Relaxed structures: amorphous Ge34As14S29Se23

A learned potential made each cell by melting and quenching, and DFT then relaxed it at 0 K.

A cell of the glass, with its volume free (14 As, 34 Ge, 29 S and 23 Se atoms), relaxed in r2SCAN+rVV10:
100
Lattice="13.8083 0 0 0 13.8083 0 0 0 13.8083" pbc="T T T"
S 11.271 2.312 0.357
Ge 13.392 3.092 0.412
As 0.841 12.695 1.089
S 2.163 5.552 1.215
Se 6.04 5.729 1.166
Se 11.173 5.995 1.219
Ge 4.066 4.478 1.264
Se 6.309 9.104 1.451
S 11.312 12.738 1.52
S 8.292 3.416 1.635
Ge 11.295 10.369 1.613
Ge 4.611 10.923 1.647
Ge 10.474 3.815 1.786
As 2.326 0.691 1.965
As 8.512 1.217 2.097
As 0.446 2.203 2.544
Se 6.286 0.95 2.717
Se 2.847 9.268 2.659
Ge 1.316 11.069 2.919
Ge 6.752 12.334 3.063
S 3.756 3.354 3.225
As 9.399 8.41 3.19
Ge 1.58 4.417 3.259
As 8.303 6.232 3.544
S 13.163 10.135 3.485
As 7.254 9.514 3.66
S 11.078 3.475 3.962
S 4.721 6.734 4.127
S 9.011 12.476 4.195
Se 12.4 13.44 4.788
S 6.827 3.746 4.865
Ge 10.063 5.254 4.951
As 6.661 7.426 4.979
S 1.84 11.974 4.958
Ge 0.962 0.499 5.089
Se 1.269 7.422 5.148
Ge 3.499 8.504 5.167
S 5.641 12.154 5.184
Se 11.701 6.982 5.296
As 10.535 9.067 5.303
Ge 4.502 3.903 5.564
Ge 13.355 11.197 5.639
S 4.1 1.476 5.912
Ge 7.688 12.412 5.908
Se 0.927 3.772 6.14
Ge 7.674 3.291 6.791
Ge 11.867 0.816 6.956
Ge 1.167 6.027 7.044
S 9.14 8.753 7.104
Se 7.753 0.721 7.233
Se 9.688 4.403 7.196
Ge 5.45 7.941 7.46
S 0.51 0.423 7.564
Ge 5.393 1.234 7.628
Ge 8.049 10.675 7.667
S 11.112 12.579 7.837
S 5.951 10.088 8.133
Ge 0.918 2.558 8.197
S 2.989 5.729 8.258
As 12.935 6.559 8.344
S 1.867 9.305 8.374
Se 6.045 3.376 8.543
S 6.877 6.725 8.978
Se 4.877 13.309 9.145
Ge 3.276 7.761 9.354
S 12.952 2.928 9.5
Se 2.89 2.567 9.596
Ge 0.251 8.321 9.601
Ge 10.117 13.097 9.719
As 2.698 0.198 9.893
Se 8.375 11.525 9.933
S 12.207 9.572 10.042
S 9.81 1.458 10.123
Ge 13.308 5.04 10.195
Ge 8.918 6.18 10.241
Ge 5.686 7.921 10.653
Ge 7.63 1.633 10.993
S 1.164 11.398 11.11
S 1.359 5.33 11.446
As 1.741 7.555 11.425
Se 4.686 5.76 11.476
Se 11.763 12.945 11.645
Se 8.321 4.009 11.743
S 11.709 5.253 11.744
Ge 12.932 10.765 11.765
S 3.437 13.734 12.198
Se 8.16 7.332 12.354
S 0.623 2.042 12.51
Ge 6.658 5.515 12.673
Ge 7.172 10.418 12.967
Ge 2.243 11.837 13.023
Se 3.912 10.212 13.123
Se 4.451 2.904 13.337
S 9.512 10.511 13.264
As 8.312 0.477 13.412
Se 6.5 12.785 13.351
Ge 2.538 1.564 13.53
Ge 10.116 12.635 13.501
As 13.083 5.557 13.553
Se 13.199 9.683 13.804

A cell of the glass, with its volume free (14 As, 34 Ge, 29 S and 23 Se atoms), relaxed in r2SCAN+rVV10:
100
Lattice="13.7647 0 0 0 13.7647 0 0 0 13.7647" pbc="T T T"
S 4.691 2.465 0.042
Ge 1.172 5.218 0.101
Ge 9.183 5.422 0.235
Se 10.964 10.854 0.207
As 4.131 7.226 0.438
S 7.337 12.027 0.355
S 10.359 3.534 0.803
Se 12.945 5.947 1.229
As 10.076 7.614 1.162
S 1.623 1.585 1.388
Ge 7.837 8.716 1.395
Se 7.242 4.777 1.468
Se 2.977 5.436 1.594
Se 0.782 11.494 1.737
Ge 6.205 6.9 1.764
Ge 5.409 1.851 2.057
Se 7.713 1.39 2.235
Se 11.934 0.654 2.456
Ge 0.311 7.818 2.49
Ge 0.357 13.656 2.482
S 4.601 13.677 2.802
Ge 0.218 4.334 3.244
As 6.722 10.016 3.184
S 10.08 7.103 3.372
S 4.883 3.495 3.51
S 11.151 10.639 3.613
Ge 11.929 8.477 3.66
S 5.296 7.019 3.822
Ge 6.656 13.639 3.763
As 8.214 11.795 3.936
S 11.715 3.939 4.156
S 0.639 6.361 4.328
Se 3.773 10.922 4.48
Se 1.401 13.581 4.647
Ge 11.797 1.725 4.683
As 6.826 8.278 4.936
S 9.686 1.113 5.134
Ge 1.444 10.917 5.257
Ge 6.05 3.161 5.408
Se 8.085 4.457 5.439
Ge 11.175 10.517 5.846
Se 6.474 0.879 5.955
Ge 12.827 5.245 6.03
Se 12.477 8.548 6.016
Ge 5.009 9.584 6.042
S 0.915 3.874 6.076
Ge 13.306 0.379 6.161
Ge 8.078 11.721 6.427
S 4.277 3.609 6.694
Se 3.536 7.826 6.768
S 9.263 9.855 6.834
As 9.637 13.712 7.107
As 11.795 12.465 7.217
S 11.887 2.907 7.571
As 4.291 12.747 7.621
Ge 8.35 4.883 7.784
As 6.041 10.974 7.834
Se 1.044 0.833 7.892
As 2.282 11.244 7.85
S 6.501 6.091 8.216
Ge 0.422 3.202 8.271
Se 10.21 6.249 8.384
Ge 4.905 4.568 8.594
Ge 2.619 8.937 8.613
S 0.481 8.314 9.021
S 8.664 3.079 9.102
S 2.908 5.494 9.097
Ge 6.52 1.285 9.505
Ge 10.864 2.804 9.512
S 1.145 11.904 9.666
As 4.201 0.108 9.805
Se 7.636 8.332 10.022
S 11.095 0.653 10.137
S 11.653 10.759 10.159
Ge 0.014 10.072 10.321
Se 5.406 3.297 10.44
S 3.717 8.735 10.547
S 8.211 11.978 10.548
Ge 9.375 6.822 10.586
Ge 3.247 6.565 11.015
Se 12 4.179 11.098
As 4.721 12.066 11.328
Ge 8.254 9.989 11.527
Se 1.843 2.164 11.634
S 11.162 7.564 11.756
Se 7.511 1.376 11.876
S 8.474 5.216 11.865
Ge 10.634 9.744 11.878
S 1.194 6.41 11.965
Ge 6.882 12.947 12.121
As 11.079 0.384 12.361
Se 5.041 5.936 12.387
S 13.282 13.45 12.538
Se 0.554 9.609 12.579
Ge 11.74 2.754 12.981
Se 3.283 12.473 13.223
Ge 3.049 1.038 13.351
As 6.66 9.99 13.379
Ge 0.47 2.862 13.47
Ge 13.194 11.455 13.536

A cell of the glass, with its volume free (14 As, 34 Ge, 29 S and 23 Se atoms), relaxed in r2SCAN+rVV10:
100
Lattice="13.7661 0 0 0 13.7661 0 0 0 13.7661" pbc="T T T"
S 2.999 10.783 0.026
Ge 11.467 2.021 0.117
Se 7.904 11.118 0.054
Ge 1.031 4.949 0.179
Ge 0.988 12.015 0.521
Ge 8.695 8.842 0.617
S 10.493 5.719 0.838
Ge 2.596 8.53 0.823
S 12.698 0.359 1.098
S 6.868 4.992 1.339
Se 8.731 0.619 1.354
As 9.559 12.093 1.499
Ge 5.229 6.457 1.583
S 1.253 2.951 1.87
S 3.208 5.744 2.167
Ge 0.346 9.187 2.233
S 11.864 9 2.396
Ge 3.505 3.387 2.498
Ge 11.451 6.801 2.566
S 0.42 11.486 2.589
Se 11.331 2.903 2.783
S 13.486 6.028 3.017
S 5.775 8.068 3.039
Ge 3.747 9.079 3.095
Ge 11.767 0.418 3.301
Ge 13.47 3.795 3.308
Ge 8.016 0.158 3.612
S 8.611 11.777 3.557
Se 5.758 0.797 3.863
Se 2.125 0.532 3.987
S 9.839 6.598 4.108
Se 4.636 11.206 4.059
Ge 9.059 3.313 4.495
As 1.926 8.088 4.46
As 5.837 5.167 4.758
As 3.541 4.269 4.938
Ge 13.696 1.015 5.185
S 9.247 1.13 5.208
Ge 2.913 12.569 5.333
S 0.28 3.309 5.375
Se 7.696 8.943 5.386
S 1.016 11.538 6.047
Ge 10.677 5.967 6.117
As 2.606 6.267 6.091
Ge 6.175 10.678 6.064
As 4.98 7.034 6.202
Se 11.416 9.966 6.234
Ge 5.985 0.585 6.401
S 10.3 3.811 6.381
Ge 1.511 9.412 6.487
S 7.407 12.449 6.466
Se 12.967 6.328 6.591
As 6.409 3.769 6.774
As 4.054 2.932 6.981
Ge 9.374 9.06 7.082
S 3.967 13.198 7.116
Ge 13.035 8.585 7.314
S 9.474 6.923 7.72
Se 11.26 13.523 7.823
Ge 13.701 0.512 7.885
Se 3.192 8.914 8.149
As 5.844 5.764 8.234
As 4.999 10.551 8.219
Se 12.748 2.978 8.687
As 3.664 4.728 8.717
Se 8.703 10.159 9.028
As 6.654 8.843 9.156
Ge 10.548 1.72 9.305
S 6.085 1.882 9.463
Se 12.531 8.997 9.642
S 0.627 5.663 9.829
Ge 12.072 12.33 9.966
Se 2.423 1.636 10.16
Se 2.535 11.893 10.208
Ge 4.345 3.036 10.341
Se 8.419 13.309 10.258
Ge 12.893 4.24 10.728
Se 10.725 5.211 10.913
Ge 0.171 7.547 10.858
Se 5.949 9.711 11.241
Se 11.833 0.699 11.347
Ge 6.949 1.073 11.346
S 2.222 8.323 11.344
S 7.426 6.188 11.586
Ge 3.149 13.719 11.638
As 10.158 12.687 11.768
Ge 1.807 10.431 11.858
S 2.802 5.044 12.34
S 10.056 8.713 12.404
Se 8.142 2.805 12.472
S 13.531 3.279 12.64
Se 5.291 0.015 12.715
Ge 11.038 6.78 12.695
S 13.549 10.883 12.739
As 4.301 3.488 12.769
Ge 6.896 8.081 12.771
Ge 6.548 4.569 12.872
S 13.241 7.199 12.939
S 4.776 7.452 13.416
Se 1.706 0.347 13.507

A cell of the glass, with its volume free (14 As, 34 Ge, 29 S and 23 Se atoms), relaxed in r2SCAN+rVV10:
100
Lattice="13.8666 0 0 0 13.8666 0 0 0 13.8666" pbc="T T T"
Ge 11.426 0.546 0.031
As 10.393 2.79 0.1
Ge 9.275 7.884 0.212
Ge 5.633 8.734 0.222
S 0.575 7.005 0.323
Ge 10.645 11.028 0.254
Se 6.392 11.602 0.59
As 3.854 0.739 1.344
S 11.184 7.603 1.378
S 0.435 2.334 1.459
S 7.544 8.23 1.49
S 3.21 10.508 1.54
S 5.861 1.472 1.969
S 12.093 13.639 1.989
Ge 4.503 12.264 2.082
S 10.673 3.043 2.322
Se 3.386 4.196 2.383
Se 10.091 10.804 2.642
Ge 2.275 2.18 2.73
As 6.684 5.319 2.732
Se 13.754 9.373 2.726
Ge 9.842 13.499 2.733
Ge 12.823 3.032 3.006
Ge 5.44 3.334 3.198
Ge 1.791 10.692 3.217
S 1.434 12.86 3.382
Se 13.194 5.149 3.857
Ge 12.27 10.866 3.895
As 8.525 4.586 4.254
Se 5.535 12.195 4.258
Se 9.748 6.641 4.497
S 7.604 1.318 4.754
As 13.218 1.352 4.827
Ge 5.698 6.084 4.931
S 6.374 8.27 4.87
Se 1.643 2.273 5.111
S 2.558 9.807 5.11
Se 10.745 13.536 5.119
Ge 0.031 12.733 5.231
As 5.847 2.583 5.565
Se 3.5 6.002 5.634
Ge 1.012 4.77 5.69
Ge 8.301 7.897 5.861
Ge 11.678 9.453 5.918
Ge 4.009 11.332 5.883
Ge 9.253 1.137 6.22
As 7.117 4.568 6.331
Se 9.309 10.043 6.457
S 10.275 3.058 6.759
Se 12.254 7.367 6.925
Ge 12.38 2.313 6.954
Se 2.697 13.024 6.971
S 12.674 10.941 7.303
Se 5.559 10.289 7.388
S 13.662 3.904 7.654
S 8.045 7.099 7.914
S 8.698 0.041 8.1
Se 3.876 2.684 8.112
S 12.575 0.449 8.248
Ge 1.939 6.715 8.338
S 2.062 9.087 8.281
As 5.567 1.118 8.76
Ge 8.764 9.155 8.842
Ge 0.146 9.96 8.767
Ge 11.004 7.864 8.928
Ge 3.832 13.252 9.07
Se 4.404 6.947 9.246
Ge 10.616 0.153 9.265
Ge 4.833 11.023 9.547
Se 11.042 5.621 9.777
As 2.563 3.522 10.004
S 0.415 11.735 10.106
Se 10.4 11.795 10.111
S 12.743 8.844 10.301
Se 0.717 6.066 10.613
S 6.73 11.787 10.58
Se 10.271 2.009 10.722
Ge 4.412 8.879 10.807
As 2.343 0.107 10.93
Ge 4.249 5.114 10.863
Se 6.432 4.18 11.037
Ge 5.533 1.976 11.062
As 12.616 2.473 11.076
Ge 12.42 11.025 11.141
As 3.24 2.132 11.911
S 6.314 8.42 11.893
Ge 11.271 5.991 12.097
S 2.574 9.098 12.067
Se 13.229 0.463 12.356
Ge 1.891 6.982 12.38
Se 3.442 12.44 12.441
Ge 5.822 12.717 12.39
S 6.804 0.853 12.529
S 9.098 6.147 12.712
S 9.429 9.704 12.769
S 3.706 5.789 12.941
As 12.403 3.951 13.082
Ge 12.503 7.904 13.417
S 9.766 12.957 13.402
As 12.962 10.491 13.497

A cell of the glass, with its volume free (14 As, 34 Ge, 29 S and 23 Se atoms), relaxed in r2SCAN+rVV10:
100
Lattice="13.8667 0 0 0 13.8667 0 0 0 13.8667" pbc="T T T"
S 12.285 8.062 0.276
Se 12.897 4.326 0.418
Ge 12.058 13.702 0.382
Ge 1.32 5.011 0.679
Ge 2.982 2.908 1.039
As 8.245 8.843 1.033
S 13.065 11.874 1.208
Se 1.556 9.772 1.269
Se 5.101 0.597 1.492
Ge 2.963 7.742 1.456
S 6.448 5.93 1.59
Ge 8.535 5.192 1.734
Se 4.655 10.46 1.692
Ge 13.626 8.455 1.992
As 6.994 10.82 1.996
S 11.268 1.056 2.058
As 9.296 0.046 2.4
S 8.336 3.057 2.452
S 9.74 11.656 2.542
S 4.084 4.052 2.712
Se 0.927 6.43 2.722
Ge 11.904 11.51 3.06
S 9.732 6.397 3.321
Ge 5.403 2.36 3.38
S 2.241 12.639 3.386
Se 12.354 9.29 3.846
Ge 3.917 11.249 3.887
As 3.247 8.883 4.264
S 6.917 8.249 4.484
S 5.726 12.395 4.641
Ge 8.665 3.213 4.677
Se 12.26 12.954 4.896
Se 1.388 3.233 4.974
Ge 8.299 6.59 5.069
As 3.25 1.727 5.248
S 8.055 1.128 5.334
Se 10.9 3.349 5.342
Ge 11.435 5.87 5.336
As 1.672 13.681 5.32
S 7.165 4.7 5.437
Ge 5.088 8.384 5.782
Se 1.549 8.709 5.936
S 8.625 10.819 6.372
Ge 11.657 11.138 6.413
Ge 6.542 11.473 6.517
S 9.814 7.006 6.603
S 4.547 6.46 6.766
Se 2.801 12.159 6.77
Ge 10.705 0.886 6.993
Ge 1.403 4.493 6.956
Ge 2.352 6.792 7.103
Ge 7.426 1.431 7.466
S 5.28 9.868 7.455
Ge 3.668 1.735 7.719
As 12.972 4.78 7.798
Se 5.762 2.941 8.025
Se 13.583 11.512 8.024
Ge 9.77 11.988 8.05
S 6.432 13.281 8.004
Se 13.239 1.181 8.064
S 12.462 8.242 8.055
S 2.65 3.578 8.549
Se 9.29 1.792 8.838
Ge 3.584 13.231 8.846
As 7.18 7.056 8.903
Ge 13.598 6.686 9.164
S 1.92 7.162 9.313
As 8.737 5.197 9.372
Ge 12.518 9.962 9.5
Ge 13.153 3.067 9.562
S 10.437 10.651 9.838
Ge 13.101 13.234 9.846
Ge 7.963 12.78 9.852
Se 5.386 6.037 10.192
S 6.598 10.871 10.185
As 2.136 10.844 10.384
S 1.606 13.134 10.37
As 9.032 7.432 10.474
S 0.989 3.241 11.022
S 11.521 2.788 11.078
As 6.951 4.432 11.051
Se 12.559 6.393 11.24
Se 4.993 0.289 11.416
As 13.836 10.253 11.605
Ge 5.521 11.859 11.862
Ge 7.943 6.271 12.322
Se 3.454 10.724 12.402
Ge 13.254 2.797 12.53
Ge 13.836 7.929 12.511
S 10.524 13.442 12.669
Se 4.44 3.578 12.947
Se 8.869 10.049 12.908
S 7.899 1.92 13.095
S 1.871 6.818 13.075
Se 0.147 0.692 13.288
Ge 5.673 1.622 13.307
Se 9.772 5.402 13.646
Ge 7.296 11.714 13.6
Ge 8.633 13.789 13.842
As 6.447 7.523 13.863

A cell of the glass, with its volume free (14 As, 34 Ge, 29 S and 23 Se atoms), relaxed in r2SCAN+rVV10:
100
Lattice="13.8025 0 0 0 13.8025 0 0 0 13.8025" pbc="T T T"
As 7.404 4.144 0.056
As 3.123 11.074 0.318
S 8.351 0.52 0.455
As 3.255 1.181 0.702
Ge 10.501 10.748 0.828
S 13.203 7.229 1.262
Ge 8.642 12.319 1.402
S 11.948 1.289 1.541
Ge 12.283 3.478 1.644
Se 5.294 6.759 1.66
S 5.194 0.964 1.843
S 1.726 0.132 1.945
S 6.627 11.374 1.942
Ge 3.807 8.713 2.23
Ge 3.134 12.246 2.52
S 0.463 3.898 2.612
S 10.597 4.539 2.614
Se 9.18 8.089 2.832
Ge 0.153 6.072 3.024
As 11.015 9.561 2.994
S 3.8 3.553 3.23
S 12.886 12.331 3.261
Ge 4.154 5.74 3.384
Ge 5.401 13.081 3.4
Se 7.412 2.887 3.494
S 9.27 13.102 3.459
Se 2.217 7.143 3.763
Ge 11.606 0.345 3.881
S 1.877 10.738 3.856
S 4.985 9.162 4.201
Ge 9.91 11.163 4.56
Ge 5.473 3.459 4.728
Ge 11.416 4.645 4.701
Se 12.56 6.72 4.833
As 9.005 2.39 5.137
Ge 8.349 7.923 5.234
Ge 0.28 12.095 5.233
Se 1.632 0.411 5.348
S 5.346 5.681 5.316
S 12.606 2.957 5.446
Se 7.815 10.425 5.442
Ge 3.377 10.045 5.487
S 9.546 4.491 6.018
Se 1.854 4.534 6.211
Se 11.021 11.955 6.449
Se 5.213 2.085 6.609
S 10.251 8.231 6.592
Se 4.315 11.924 6.675
Ge 7.534 1.769 7.089
Ge 2.745 8.2 7.08
Ge 3.679 5.682 7.432
Se 0.366 8.425 7.409
Ge 2.395 13.211 7.352
Ge 11.276 3.008 7.461
Ge 9.412 10.157 7.56
S 7.745 13.451 7.782
Ge 0.511 4.346 8.124
As 0.153 12.455 8.158
Se 12.125 5.187 8.293
S 0.07 2.145 8.37
S 6.806 4.786 8.635
As 8.381 3.217 8.891
Ge 0.246 10.154 9.039
Se 3.443 0.788 9.05
Ge 3.614 9.142 9.214
Se 5.55 10.575 9.32
Se 1.799 5.629 9.717
S 10.944 0.179 9.841
As 11.668 9.994 9.797
Ge 8.702 13.735 9.833
Ge 1.341 1.295 9.994
Se 8.218 7.936 10.114
S 4.523 7.482 10.513
Ge 7.506 5.728 10.566
Se 0.355 13.07 10.572
As 7.369 1.819 10.67
Se 1.936 9.928 10.688
Ge 6.208 8.924 10.871
Ge 11.06 12.052 11.045
Se 8.636 11.778 11.164
As 9.7 4.998 11.436
Se 12.838 6.979 11.374
S 4.628 3.635 11.522
Ge 2.494 4.314 11.581
S 1.299 2.456 11.88
Ge 12.001 9.078 12.045
As 8.876 2.844 12.326
Se 5.592 12.962 12.26
As 5.826 5.36 12.377
As 3.236 13.182 12.751
S 10.029 9.115 13.137
S 6.541 9.239 13.086
Se 13.592 10.39 13.221
Ge 10.412 0.918 13.324
S 12.385 4.046 13.301
Ge 13.635 5.918 13.326
S 2.065 5.584 13.375
As 12.079 12.241 13.388
S 8.968 5.764 13.487
Ge 5.51 11.118 13.717
